Relaxed surfaces of K2Nd18Te21 (P-3)

Miller indices refer to the conventional cell with roughly a = 11.9 Å, c = 11.1 Å. A slab's termination, or an adsorbate's site, needn't be the most stable one. Unless it was free, the lattice is the bulk crystal's, which may come from another functional.

A (12-32) slab (8 K, 72 Nd and 84 Te atoms), relaxed in r2SCAN+rVV10:
164
Lattice="16.1964 0 0 1.2927 26.1829 0 0 0 25.2595" pbc="T T F"
K 9.349 1.888 7.305
K 15.633 19.324 7.328
Te 16.171 0.03 7.547
Te 11.201 8.766 7.488
Te 6.225 17.478 7.498
Te 8.818 21.166 7.529
Te 2.544 3.717 7.577
Te 14.98 6.238 7.602
Te 13.78 12.433 7.632
Te 5.029 23.711 7.599
Te 6.109 1.182 7.67
Te 12.591 2.568 7.733
Te 5.008 7.444 7.73
Te 1.235 9.902 7.732
Te 9.996 14.984 7.665
Te 16.26 16.064 7.725
Te 12.399 18.6 7.719
Te 11.316 24.818 7.69
Te 8.726 5.146 7.759
Te 7.567 11.304 7.782
Te 3.784 13.778 7.847
Te 2.675 20.03 7.762
Te 14.998 22.566 7.801
Nd 3.036 0.61 8.133
Nd 5.612 4.356 8.125
Nd 11.908 5.649 8.126
Nd 1.871 6.811 8.074
Nd 8.057 8.216 8.113
Nd 14.342 9.328 8.14
Nd 3.142 16.856 8.143
Nd 11.878 21.749 8.143
Nd 8.124 24.232 8.063
Nd 14.416 25.637 8.145
Nd 15.674 3.155 8.15
Nd 10.679 11.916 8.16
Nd 0.701 12.995 8.158
Nd 6.903 14.346 8.161
Nd 13.089 15.499 8.209
Nd 9.323 18.081 8.156
Nd 5.762 20.654 8.153
Nd 1.953 23.135 8.152
Nd 2.521 3.77 10.831
Nd 14.968 6.211 10.85
Nd 8.803 21.26 10.771
Nd 5.035 23.77 10.841
Nd 6.204 1.267 10.902
Te 9.353 1.841 10.911
Nd 4.939 7.444 10.924
K 11.244 8.74 10.887
Nd 1.336 10 10.934
Nd 13.772 12.523 10.885
Nd 10.026 15.024 10.91
K 6.259 17.492 10.903
Te 15.646 19.32 10.93
Nd 11.276 24.879 10.917
Nd 12.469 2.441 10.979
Nd 8.69 4.946 11.003
Te 4.419 10.6 10.979
Nd 7.491 11.197 10.997
Nd 16.153 16.147 10.957
Nd 12.545 18.7 10.964
Nd 2.519 20.006 11.001
Te 5.606 4.363 11.143
Te 11.833 5.545 11.149
Te 1.843 6.869 11.126
Te 8.058 8.06 11.148
Nd 3.755 13.691 11.066
Nd 14.988 22.427 11.052
Te 1.889 23.171 11.149
Te 8.144 24.35 11.11
Te 14.458 25.538 11.148
Te 3.028 0.648 11.151
Te 15.606 3.051 11.16
Te 14.424 9.376 11.185
Te 10.623 11.92 11.197
Te 0.673 13.083 11.173
Te 6.893 14.304 11.191
Te 3.07 16.824 11.171
Te 9.429 18.142 11.199
Te 5.656 20.681 11.207
Te 11.901 21.794 11.156
Te 13.084 15.595 11.308
Te 1.326 26.169 13.951
Te 6.224 1.277 14.068
Te 12.444 2.497 14.087
Te 2.494 3.66 14.062
Te 14.889 6.204 14.074
Te 5.059 7.52 14.112
Te 11.274 8.711 14.133
Te 1.283 10.035 14.11
Te 7.511 11.217 14.116
Te 13.707 12.529 14.1
Te 10.089 14.932 14.109
Te 16.148 16.225 14.112
Te 6.266 17.413 14.149
Te 12.52 18.592 14.11
Te 2.509 19.969 14.103
Te 8.753 21.082 14.053
Te 4.981 23.621 14.061
Te 11.34 24.94 14.088
Nd 9.362 1.889 14.193
Nd 15.618 19.336 14.207
Nd 3.09 0.556 14.349
Nd 5.626 4.384 14.262
Te 8.698 4.98 14.28
Nd 11.781 5.58 14.325
Nd 8.178 8.136 14.336
Nd 4.426 10.634 14.256
Nd 0.648 13.14 14.28
Te 3.764 13.739 14.349
Nd 3.133 16.884 14.343
Nd 11.89 21.757 14.259
Te 14.96 22.443 14.329
Nd 1.865 23.063 14.295
Nd 14.453 25.616 14.302
Nd 15.541 3.058 14.374
K 1.873 6.84 14.373
Nd 14.345 9.37 14.41
Nd 10.596 11.81 14.429
Nd 6.912 14.314 14.357
Nd 9.374 17.994 14.418
K 8.151 24.271 14.357
Nd 5.606 20.503 14.488
Nd 0.028 0.081 17.05
Nd 6.214 1.234 17.098
Nd 12.416 2.585 17.101
Nd 2.438 3.664 17.1
Nd 14.971 6.252 17.119
Nd 5.06 7.364 17.147
Nd 1.209 9.931 17.133
Nd 7.505 11.224 17.134
Nd 13.639 12.426 17.109
Nd 10.081 14.97 17.127
Nd 16.19 16.126 17.114
Nd 12.457 18.628 17.107
Nd 2.531 20.014 17.116
Nd 8.647 21.109 17.107
Nd 5.086 23.682 17.104
Nd 11.268 24.907 17.116
Nd 11.246 8.77 17.185
Nd 6.285 17.531 17.196
Te 9.333 1.802 17.412
Te 5.55 4.276 17.478
Te 11.882 5.678 17.528
Te 8.109 8.136 17.53
Te 4.391 10.434 17.501
Te 16.722 13.013 17.526
Te 15.608 19.197 17.459
Te 11.734 21.734 17.497
Te 2.011 23.163 17.54
Te 14.346 25.699 17.534
Te 3.121 0.596 17.594
Te 15.533 3.147 17.627
Te 7.008 14.399 17.59
Te 3.093 16.945 17.57
Te 14.333 9.342 17.657
Te 10.573 11.863 17.682
Te 13.142 15.55 17.713
Te 9.381 18.053 17.661
Te 5.591 20.597 17.73
Te 1.916 6.815 17.771
Te 8.185 24.285 17.761
K 14.973 22.439 17.932
K 3.768 13.692 17.954

A (01-11) slab (4 K, 36 Nd and 42 Te atoms), relaxed in r2SCAN+rVV10:
82
Lattice="11.9009 0 0 -5.9504 15.0637 0 0 0 30.2027" pbc="T T F"
Te 1.932 5.098 7.753
Te -0.802 14.972 8.019
Te 2.606 9.723 8.31
Nd 3.816 2.725 8.388
Nd 0.976 12.415 8.6
Te 6.21 4.468 8.653
Nd 4.199 6.974 8.83
Te 3.418 14.055 9.149
Te 6.885 8.754 9.224
Nd 7.494 1.622 9.412
K 0.184 0.715 9.464
Nd 5.03 11.317 9.612
Te 10.113 3.368 9.818
Nd 8.469 6.045 9.989
Te -4.204 12.941 10.241
Te -0.798 7.689 10.428
Nd 0.778 4.971 10.704
Nd -2.611 10.269 10.674
Te 2.563 2.308 11.121
Nd -1.629 14.668 11.137
Nd 1.708 9.375 11.398
Te -0.046 11.97 11.382
Nd 5.23 3.963 11.734
Te 3.337 6.602 11.705
Nd 2.438 13.714 12.208
Te 6.711 1.285 12.405
K 5.977 8.335 12.522
Te 4.195 11.058 12.499
Nd 9.374 2.908 12.941
Te 7.703 5.609 12.89
Te 11.094 0.267 12.995
Nd 6.823 12.692 13.364
Nd -1.608 7.332 13.567
Te -3.349 10.026 13.62
Te 0.001 4.622 13.788
Nd 1.671 1.962 14.14
Te -2.512 14.393 14.219
Nd -0.75 11.747 14.343
Te 0.883 9.023 14.505
Nd 2.539 6.297 14.712
Te 4.233 3.584 14.871
Te 1.718 13.401 15.332
Nd 3.411 10.688 15.49
Te 5.067 7.962 15.698
Nd 6.7 5.238 15.86
Te 8.463 2.592 15.983
Nd 4.279 15.023 16.063
Te 5.95 12.363 16.415
Te -2.602 6.959 16.583
Nd 7.558 9.653 16.636
Nd -0.872 4.293 16.838
Te 0.807 1.654 17.208
Te -1.753 11.376 17.312
Nd -3.423 14.077 17.262
Te 1.756 5.927 17.703
K -0.026 8.65 17.68
Te 5.19 0.636 17.798
Nd 3.513 3.271 17.995
Te 2.614 10.383 18.497
Nd 0.72 13.022 18.469
Te 5.996 5.015 18.82
Nd 4.242 7.61 18.805
Nd 7.579 2.317 19.066
Te 3.387 14.677 19.082
Nd 8.561 6.716 19.529
Nd 5.172 12.014 19.499
Te 6.748 9.296 19.774
Te 10.154 4.044 19.962
Nd -2.518 10.94 20.213
Te -4.162 13.617 20.385
Nd 0.92 5.668 20.59
K -0.184 1.206 20.739
Nd 4.407 0.299 20.79
Te -0.934 8.231 20.979
Te 2.533 2.93 21.054
Nd 1.751 10.011 21.373
Te -0.259 12.517 21.55
Nd 4.974 4.57 21.603
Nd 2.135 14.26 21.815
Te 3.345 7.262 21.893
Te 6.752 2.013 22.183
Te 4.019 11.887 22.45

A (11-21) slab (4 K, 36 Nd and 42 Te atoms), relaxed in r2SCAN+rVV10 with the first 30 atoms held:
82
Lattice="16.1964 0 0 3.0796 15.901 0 0 0 25.7867" pbc="T T F"
Te 11.21 3.615 11.045
K 11.244 0.368 11.138
Te 14.356 13.024 11.274
Nd 14.35 9.854 11.391
Te 14.332 6.69 11.467
Nd 14.372 3.538 11.594
Te 14.425 0.356 11.795
Nd 17.442 13.048 11.925
Te 17.42 9.917 12.034
Te 1.342 3.591 12.248
Nd 17.45 6.783 12.199
Nd 1.337 0.421 12.453
Nd 4.302 9.932 12.618
Te 4.359 13.141 12.606
Te 4.325 6.702 12.774
Te 4.419 0.511 13.012
Te 7.465 9.973 13.181
Nd 7.522 13.182 13.169
Nd 7.408 6.792 13.334
Te 7.402 3.623 13.539
Nd 7.491 0.43 13.588
Te 10.6 13.198 13.753
Nd 10.579 10.067 13.861
Te 10.516 6.857 13.992
Nd 10.569 3.675 14.193
Te 10.609 0.524 14.32
Nd 13.671 13.261 14.396
Te 13.665 10.09 14.512
K 13.697 6.845 14.648
Te 13.731 3.599 14.741
Te 12.064 0.155 7.704
Te 11.966 6.333 7.754
Nd 12.262 3.293 8.227
Te 15.007 9.827 8.173
Te 15.244 3.445 8.375
Nd 15.187 12.975 8.388
Nd 14.974 6.631 8.532
Te 18.144 12.977 8.729
Nd 15.021 0.301 8.864
Te 1.951 6.655 8.889
K 5.148 12.978 9.037
Nd 18.056 9.784 9.144
Te 1.958 0.369 9.178
Te 5.14 3.444 9.331
Nd 1.992 3.513 9.361
Te 5.047 9.695 9.4
Nd 4.977 6.582 9.871
Te 8.237 13.043 9.951
Nd 4.952 0.354 10.093
Te 8.113 6.669 10.113
Nd 8.107 9.824 10.265
Te 8.07 0.366 10.366
Nd 8.013 3.541 10.626
Te 11.242 9.957 10.613
Nd 11.171 6.794 10.832
Nd 11.204 13.119 10.851
Nd 16.816 9.995 14.935
Nd 13.77 0.419 14.954
Nd 0.732 3.672 15.161
Te 16.778 13.158 15.173
Te 16.871 6.848 15.421
Nd 3.718 13.291 15.522
Te 0.632 0.545 15.674
Nd 3.793 6.859 15.693
Te 3.587 10.071 15.836
Nd 3.767 0.631 15.916
Nd 6.753 3.701 16.426
Te 6.778 13.419 16.386
Te 3.605 3.77 16.456
Te 6.787 6.845 16.608
Nd 9.965 13.33 16.643
K 6.677 10.137 16.75
Te 6.793 0.559 16.897
Nd 9.92 6.912 16.922
Te 9.877 10.137 17.058
Nd 9.967 0.582 17.255
Te 9.697 3.768 17.411
Nd 12.834 10.14 17.399
Nd 12.679 3.921 17.56
Te 13.013 13.288 17.614
Te 12.975 0.88 18.033
Te 12.877 7.058 18.083

A (02-21) slab (6 K, 54 Nd and 63 Te atoms), relaxed in r2SCAN+rVV10:
123
Lattice="11.9009 0 0 -5.9504 24.2693 0 0 0 29.5372" pbc="T T F"
K 6.065 1.98 7.361
Te 8.794 3.779 8.006
Te 2.845 11.89 8.019
Te -3.133 19.972 8.044
Te 1.746 23.572 8.648
Te 1.744 7.424 8.66
Te 7.718 15.543 8.692
Nd -0.582 5.361 8.808
Nd 5.341 13.509 8.789
Nd -0.653 21.527 8.887
Te 1.079 19.106 9.105
Te 1.102 2.884 9.159
Te 7.001 11.047 9.178
Nd 10.156 1.198 9.301
Nd 4.166 9.333 9.287
Nd -1.754 17.447 9.309
Te 6.005 6.827 9.869
Te 0.061 14.937 9.908
Te 6.006 22.962 9.881
Nd -2.54 13.142 10.024
Nd 3.388 21.191 10.015
Nd 3.383 5.067 10.051
Te 5.063 2.41 10.621
Te -0.855 10.51 10.574
Te 5.098 18.588 10.58
Nd 2.498 0.517 10.747
Nd 8.429 8.72 10.707
Nd 2.453 16.857 10.736
Nd 1.657 12.416 10.923
Nd 7.57 4.333 11.006
Nd -4.295 20.484 10.969
Te 10.136 6.175 11.481
Te 4.21 14.333 11.476
Te -1.688 22.231 11.61
Nd 0.799 8.061 11.712
Nd 0.8 24.222 11.732
Nd 6.829 16.212 11.751
Te 9.269 1.843 12.096
Te 3.327 9.935 12.121
Te -2.483 18.115 12.145
K 0.054 3.642 12.42
K 5.985 11.782 12.436
Te 2.445 21.705 12.838
Te 2.572 5.632 12.9
Te -3.355 13.727 12.888
Nd 5.078 23.581 12.949
Nd 5.173 7.443 12.969
Nd -0.763 15.561 12.999
Te 1.642 17.524 13.549
Te 1.719 1.149 13.598
Te 7.682 9.293 13.579
Nd 4.314 3.045 13.714
Nd -1.609 11.116 13.673
Nd 4.311 19.225 13.659
Te 0.908 13.047 13.985
Te -5.089 21.17 14.002
Te 6.777 5.005 14.072
Nd 9.389 6.785 14.487
Nd 3.434 14.977 14.462
Nd -2.466 22.959 14.535
Te 5.95 0.596 14.769
Te -0.008 8.658 14.762
Te 5.959 16.804 14.775
Nd 8.416 2.502 15.002
Nd 2.516 10.485 15.075
Nd -3.438 18.677 15.05
Te -0.862 4.292 15.535
Te -0.827 20.456 15.465
Te 5.043 12.415 15.552
Nd 1.637 22.417 15.823
Te 10.182 0.044 15.939
Nd 1.64 6.237 15.878
Nd 7.559 14.346 15.864
Te 4.309 7.938 15.988
Te -1.731 16.169 15.958
Nd 6.714 9.9 16.539
Nd 0.872 1.881 16.588
Te -2.595 11.735 16.649
Nd 0.777 18.019 16.568
Te 3.378 19.83 16.637
Te 3.506 3.757 16.699
K -0.035 13.68 17.101
K 5.896 21.82 17.117
Te 8.433 7.347 17.393
Te 2.624 15.526 17.417
Te -3.319 23.619 17.441
Nd 5.15 1.239 17.805
Nd -0.879 9.25 17.786
Nd 5.152 17.4 17.825
Te 7.638 3.23 17.927
Te 1.741 11.129 18.061
Te -4.185 19.287 18.056
Nd -1.62 21.128 18.531
Nd 10.246 4.978 18.568
Nd 4.293 13.045 18.614
Nd 9.403 0.676 18.79
Nd 3.498 8.605 18.801
Nd -2.479 16.742 18.83
Te 0.888 23.051 18.916
Te 0.852 6.874 18.957
Te 6.805 14.952 18.963
Nd 2.563 4.271 19.523
Nd 8.49 12.319 19.513
Nd 2.567 20.395 19.486
Te 5.889 10.525 19.629
Te -0.056 2.5 19.656
Te -0.054 18.634 19.668
Nd 7.704 8.015 20.228
Nd -4.206 24.264 20.237
Nd 1.785 16.129 20.25
Te 4.871 6.356 20.432
Te -1.05 14.414 20.359
Te 4.849 22.578 20.378
Nd 6.603 3.934 20.65
Nd 0.609 11.953 20.749
Nd 6.533 20.101 20.729
Te -1.768 9.918 20.846
Te 4.205 1.89 20.889
Te 4.207 18.038 20.877
Te 9.084 5.49 21.493
Te 3.105 13.572 21.518
Te -2.843 21.683 21.531
K -0.114 23.482 22.176

A (10-11) slab (4 K, 36 Nd and 42 Te atoms), relaxed in r2SCAN+rVV10:
82
Lattice="11.9009 0 0 5.9504 15.0637 0 0 0 30.6241" pbc="T T F"
K 5.929 2.843 7.369
Te 10.904 4.813 8.25
Te 4.982 9.895 8.281
Te 10.905 14.872 8.289
Nd 4.201 7.065 9.209
Nd 10.179 1.985 9.275
Te 3.394 3.975 9.284
Te 9.35 9.017 9.285
Nd 10.074 12.058 9.266
Te 15.301 14.028 9.294
Nd 8.605 6.045 9.996
Nd 14.561 11.053 10.026
Nd 2.726 0.99 10.2
Te 7.584 3.004 10.394
Te 13.529 8.027 10.393
Te 7.536 13.082 10.469
Nd 12.705 4.952 10.87
Nd 6.754 9.98 10.9
Nd 12.722 14.991 10.956
Te 12.014 1.989 11.647
Te 6.043 6.993 11.585
Te 11.985 12.017 11.592
Nd 11.056 9.05 12.009
Nd 5.122 4.01 12.054
Nd 16.926 14.11 12.069
Te 10.196 6.011 12.594
Te 16.143 11.053 12.624
Te 4.396 0.997 12.812
Nd 9.393 2.947 13.087
Nd 3.471 7.984 13.074
Nd 9.432 13.027 13.124
Te 2.59 5.007 13.63
Te 8.544 10.001 13.649
Te 8.415 0.037 13.72
Nd 1.754 2 14.232
Nd 7.619 6.968 14.209
Nd 13.571 12.101 14.22
Te 6.809 3.913 14.747
Te 12.792 9.071 14.734
Te 6.821 14.077 14.752
K 11.896 5.991 15.302
K 5.955 10.994 15.322
Te 11.031 2.908 15.872
Te 5.06 7.914 15.891
Te 11.042 13.072 15.878
Nd 4.28 4.884 16.404
Nd 10.232 10.017 16.415
Nd 16.097 14.985 16.392
Te 3.486 1.884 16.904
Te 9.307 6.984 16.975
Te 15.262 11.978 16.994
Nd 8.42 3.958 17.5
Nd 14.38 9.001 17.55
Nd 8.459 14.038 17.537
Te 7.505 0.924 17.812
Te 13.609 5.932 18
Te 7.655 10.974 18.031
Nd 12.826 2.875 18.555
Nd 6.795 7.935 18.615
Nd 12.729 12.975 18.57
Te 5.867 4.968 19.032
Te 11.809 9.992 19.039
Te 17.739 14.996 18.977
Nd 5.13 1.994 19.668
Nd 11.097 7.005 19.724
Nd 5.146 12.033 19.754
Te 10.316 3.903 20.155
Te 4.323 8.958 20.231
Te 10.267 13.981 20.23
Nd 9.174 0.931 20.424
Nd 3.291 5.931 20.598
Nd 9.246 10.94 20.628
Te 2.55 2.957 21.33
Te 8.501 7.968 21.339
Te 14.457 13.01 21.34
Nd 7.672 15 21.349
Nd 7.778 4.927 21.358
Nd 13.65 9.92 21.415
Te 6.946 2.113 22.335
Te 12.869 7.09 22.343
Te 6.948 12.172 22.374
K 11.923 14.142 23.255

A (10-11) slab (4 K, 36 Nd and 42 Te atoms), relaxed in r2SCAN+rVV10 with the first 34 atoms held:
82
Lattice="11.9009 0 0 5.9504 15.0637 0 0 0 30.0474" pbc="T T F"
Te 10.142 6.011 12.021
Te 4.265 0.99 12.136
Nd 3.44 7.993 12.535
Nd 9.394 2.953 12.622
Nd 9.433 13.016 12.634
Te 2.611 5.001 13.097
Te 8.583 9.983 13.103
Te 8.452 0.023 13.167
Nd 1.713 2.013 13.625
Nd 7.6 6.972 13.623
Nd 13.59 12.094 13.618
Te 6.767 3.896 14.174
Te 12.791 9.067 14.167
Te 6.802 14.069 14.151
K 5.95 10.987 14.72
K 11.901 5.998 14.751
Te 11.049 2.916 15.32
Te 5.061 7.918 15.304
Te 11.084 13.089 15.297
Nd 10.252 10.013 15.848
Nd 16.138 14.972 15.846
Nd 4.261 4.891 15.853
Te 3.448 1.899 16.303
Te 9.269 7.002 16.368
Te 15.24 11.984 16.374
Nd 8.418 3.969 16.836
Nd 8.457 14.032 16.849
Nd 14.411 8.992 16.936
Te 7.636 0.931 17.335
Te 7.71 10.974 17.45
Te 13.643 5.948 17.492
Nd 12.762 2.895 17.968
Nd 6.729 7.967 18.017
Nd 12.695 12.996 17.975
Te 10.915 4.844 7.737
Te 4.979 9.88 7.734
Te 10.911 14.896 7.773
Nd 4.169 7.029 8.62
Nd 10.112 2.007 8.652
Te 3.392 3.973 8.735
Te 9.344 9.008 8.72
Nd 10.078 12.069 8.667
Te 15.273 14.032 8.726
Nd 8.572 6.031 9.427
Nd 14.552 11.052 9.446
Nd 2.671 1.011 9.52
Te 13.526 8.026 9.825
Te 7.584 3.006 9.874
Te 7.56 13.064 9.93
Nd 12.705 4.958 10.333
Nd 6.758 9.961 10.334
Nd 12.7 15.008 10.384
Te 11.956 1.987 11.034
Te 6.001 6.987 11.005
Te 11.959 12.019 11.015
Nd 11.062 9.03 11.434
Nd 5.099 4.002 11.461
Nd 16.916 14.093 11.473
Te 16.146 11.041 12.034
Te 5.896 4.971 18.405
Te 11.851 10.011 18.442
Te 17.795 14.988 18.385
Nd 5.16 2.015 19.064
Nd 11.082 7.065 19.114
Nd 5.158 12.041 19.137
Te 10.251 3.967 19.532
Te 10.216 14.026 19.587
Te 4.299 8.994 19.659
Nd 9.292 0.92 19.936
Nd 3.389 5.951 20.032
Nd 9.304 10.953 20.051
Te 8.49 7.999 20.749
Te 14.476 13.02 20.747
Te 2.61 2.958 20.766
Nd 7.701 4.987 20.765
Nd 13.633 9.974 20.846
Nd 7.63 14.996 20.799
Te 7 2.141 21.779
Te 12.893 7.118 21.79
Te 6.966 12.158 21.781
K 11.877 4.037 22.551
K 11.895 14.135 22.578

A (11-22) slab (6 K, 54 Nd and 63 Te atoms), relaxed in r2SCAN+rVV10 with the first 48 atoms held:
123
Lattice="16.1964 0 0 0 20.6129 0 0 0 28.2872" pbc="T T F"
Te 11.746 6.347 11.816
Nd 14.315 4.435 11.92
Te 6.131 14.652 11.968
Te 0.499 2.418 12.124
Nd 8.64 12.707 12.226
Nd 2.984 0.526 12.381
Te 11.178 10.808 12.435
Nd 13.64 8.777 12.543
Te 5.505 19.211 12.547
Te 16.128 6.871 12.712
K 8.032 17.177 12.715
Nd 2.377 4.924 12.93
Te 10.586 15.178 12.888
Nd 13.067 13.211 13.092
Te 4.892 2.943 13.194
Nd 7.441 1.034 13.345
Te 15.516 11.218 13.306
Nd 1.798 9.273 13.464
Te 9.919 19.701 13.503
Te 4.347 7.363 13.615
Nd 12.368 17.708 13.717
Nd 6.862 5.382 13.88
Te 14.85 15.742 13.922
Te 9.308 3.435 14.097
K 1.207 13.742 14.094
Nd 11.795 1.53 14.266
Te 3.734 11.708 14.263
Nd 6.255 9.781 14.429
Te 14.257 20.111 14.375
Nd 0.598 18.213 14.583
Te 8.74 7.889 14.686
Te 3.107 16.268 14.841
Nd 11.12 5.872 14.89
Te 13.689 3.959 14.993
Nd 5.546 14.197 15.094
Nd 16.126 1.874 15.201
Te 8.101 12.222 15.275
Te 2.433 0 15.423
Te 12.962 8.391 15.571
Nd 4.937 18.739 15.645
Nd 15.516 6.416 15.752
Te 7.374 16.654 15.852
Te 1.759 4.345 16.004
Nd 9.943 14.741 15.956
Te 12.323 12.724 16.16
Nd 4.268 2.4 16.263
Nd 14.808 10.832 16.417
Te 6.806 0.502 16.471
Te 0.121 16.54 7.655
Te 5.029 12.816 7.999
Nd 2.753 14.998 8.209
K 12.309 6.751 8.35
Te 9.833 9.04 8.422
Te 4.69 17.294 8.373
Nd 7.551 11.102 8.68
Te 15.085 4.847 8.77
Nd 2.032 18.69 8.761
Te 9.445 13.408 9.034
Te 3.534 0.888 9.106
Nd 6.84 15.221 9.107
Te 14.263 9.376 9.346
Te 8.84 17.776 9.347
Nd 1.383 3.209 9.418
Nd 11.762 11.296 9.507
K 5.634 3.449 9.687
Nd 6.177 19.63 9.668
Te 3.125 5.623 9.756
Nd 0.479 7.383 9.842
Te 13.7 13.749 9.901
Nd 11.246 15.773 10.037
Te 8.191 1.428 10.116
Te 2.429 9.812 10.237
Nd 16.088 11.727 10.417
Te 13.133 18.217 10.575
Nd 10.626 20.091 10.609
Te 7.481 5.973 10.74
Nd 4.998 7.95 10.744
Nd 15.553 16.186 10.743
Te 1.846 14.174 10.989
Te 12.409 2.001 11.111
Nd 4.319 12.164 11.134
Nd 9.854 3.878 11.241
Te 6.818 10.325 11.477
Nd 3.714 16.72 11.529
Nd 9.283 8.416 11.565
Te 1.105 18.703 11.592
Te 1.185 8.894 16.481
Nd 9.279 19.101 16.646
Te 11.745 17.156 16.664
Nd 8.756 2.903 16.957
K 3.692 6.798 16.988
Nd 14.202 15.248 17.013
Te 6.28 4.832 17.054
Te 0.533 13.312 17.152
Nd 13.616 19.521 17.281
Te 11.163 0.882 17.394
Nd 3.043 11.345 17.416
Nd 8.052 7.447 17.558
Te 5.539 9.369 17.63
Nd 2.501 15.751 17.739
Te 16.149 17.643 17.816
Te 10.393 5.423 18.078
Nd 7.425 11.772 18.132
Te 4.905 13.749 18.29
Nd 1.911 20.085 18.308
Te 15.425 1.198 18.383
Nd 12.348 7.884 18.436
K 12.93 3.405 18.571
Nd 0.935 3.609 18.758
Nd 6.785 16.249 18.769
Te 4.301 18.134 18.795
Te 9.749 9.736 18.864
Te 15.021 6.012 19.029
Nd 11.681 12.292 19.036
Te 9.137 14.145 19.176
Te 3.45 2.025 19.342
Nd 0.3 8.818 19.334
Nd 11.028 16.451 19.488
Te 13.877 10.244 19.64
Te 8.734 18.491 19.718
Nd 15.802 12.528 19.922
Te 13.528 14.681 20.159
Te 2.213 10.927 20.481

A (11-22) slab (6 K, 54 Nd and 63 Te atoms), relaxed in r2SCAN+rVV10 with the first 47 atoms held:
123
Lattice="16.1964 0 0 0 20.6129 0 0 0 28.0896" pbc="T T F"
Te 9.264 13.25 11.816
Te 3.692 0.912 11.928
Nd 11.813 11.34 11.967
Te 14.291 9.394 12.125
Nd 6.17 19.579 12.086
Te 8.719 17.67 12.237
Nd 0.544 7.402 12.339
Te 3.025 5.435 12.544
Nd 11.234 15.689 12.501
K 5.579 3.435 12.716
Te 13.68 13.742 12.719
Te 8.106 1.402 12.885
Nd 16.167 11.836 12.888
Te 2.433 9.805 12.997
Nd 10.627 20.087 13.05
Nd 4.971 7.906 13.205
Te 13.112 18.195 13.308
Te 7.48 5.961 13.463
Nd 15.492 16.178 13.512
Te 1.865 14.266 13.615
Nd 9.919 3.89 13.716
Nd 4.301 12.181 13.823
Te 12.473 1.916 13.897
Te 6.806 10.306 14.045
Te 1.138 18.697 14.192
Nd 9.31 8.432 14.267
Nd 3.692 16.722 14.374
Te 11.746 6.347 14.474
Nd 14.315 4.435 14.578
Te 6.131 14.652 14.626
Te 0.499 2.418 14.782
Nd 8.64 12.707 14.885
Nd 2.984 0.526 15.039
Te 11.178 10.808 15.093
Nd 13.64 8.777 15.201
Te 5.505 19.211 15.205
Te 16.128 6.871 15.371
K 8.032 17.177 15.374
Te 10.586 15.178 15.546
Nd 2.377 4.924 15.588
Nd 13.067 13.211 15.751
Te 4.892 2.943 15.852
Nd 7.441 1.034 16.003
Te 15.516 11.218 15.965
Nd 1.798 9.273 16.123
Te 9.919 19.701 16.161
Te 4.347 7.363 16.273
Te 13.869 2.756 7.68
Te 2.52 19.639 7.976
K 9.894 13.592 8.343
Nd 0.249 1.176 8.366
Te 2.224 3.482 8.425
Te 7.365 15.853 8.364
Nd 5.055 17.91 8.608
Nd 15.8 4.904 8.744
Te 12.671 11.666 8.806
Te 6.964 20.208 8.896
Nd 4.384 1.398 9.059
Te 1.075 7.733 9.088
Te 6.317 4.001 9.331
Te 11.852 16.24 9.314
Nd 9.32 18.142 9.347
Nd 15.251 10.101 9.388
Nd 3.686 5.921 9.659
Te 0.747 12.481 9.753
Nd 14.257 14.223 9.841
Te 11.22 20.606 9.856
Nd 8.684 1.929 9.995
Te 5.608 8.375 10.042
Te 16.147 16.69 10.261
Nd 13.648 18.637 10.41
Te 10.527 4.364 10.509
Nd 8.011 6.38 10.543
Te 4.892 12.801 10.7
Nd 2.512 14.822 10.731
Nd 13.08 2.393 10.766
K 12.376 6.955 11.072
Te 9.802 8.959 11.053
Nd 1.828 19.067 11.119
Te 15.528 0.415 11.231
Nd 7.26 10.818 11.179
Te 4.328 17.2 11.426
Nd 6.754 15.227 11.476
Nd 1.246 2.915 11.592
Te 14.905 4.889 11.594
Te 14.903 15.723 16.495
Nd 12.365 17.698 16.497
Nd 6.857 5.386 16.614
Te 9.283 3.413 16.664
Nd 6.351 9.795 16.911
Te 14.279 20.198 16.859
Nd 11.783 1.546 16.97
Te 3.809 11.654 17.037
K 1.235 13.658 17.018
Nd 0.531 18.22 17.324
Nd 11.099 5.791 17.359
Te 8.719 7.812 17.389
Nd 5.6 14.233 17.547
Te 3.084 16.249 17.581
Nd 16.16 1.976 17.679
Te 13.661 3.923 17.828
Te 8.003 12.238 18.047
Nd 4.927 18.684 18.094
Te 2.391 0.007 18.234
Nd 15.55 6.39 18.248
Te 12.864 8.132 18.337
Nd 9.925 14.692 18.43
Nd 4.291 2.471 18.742
Nd 14.556 10.512 18.702
Te 1.759 4.373 18.776
Te 7.294 16.611 18.759
Te 12.536 12.88 19.002
Nd 9.227 19.215 19.031
Te 6.647 0.405 19.194
Te 0.94 8.947 19.283
Nd 14.008 15.709 19.345
Nd 8.556 2.703 19.482
Te 6.246 4.76 19.725
K 3.717 7.021 19.747
Te 11.387 17.131 19.665
Nd 13.362 19.437 19.724
Te 11.091 0.974 20.114
Te 15.938 17.857 20.41
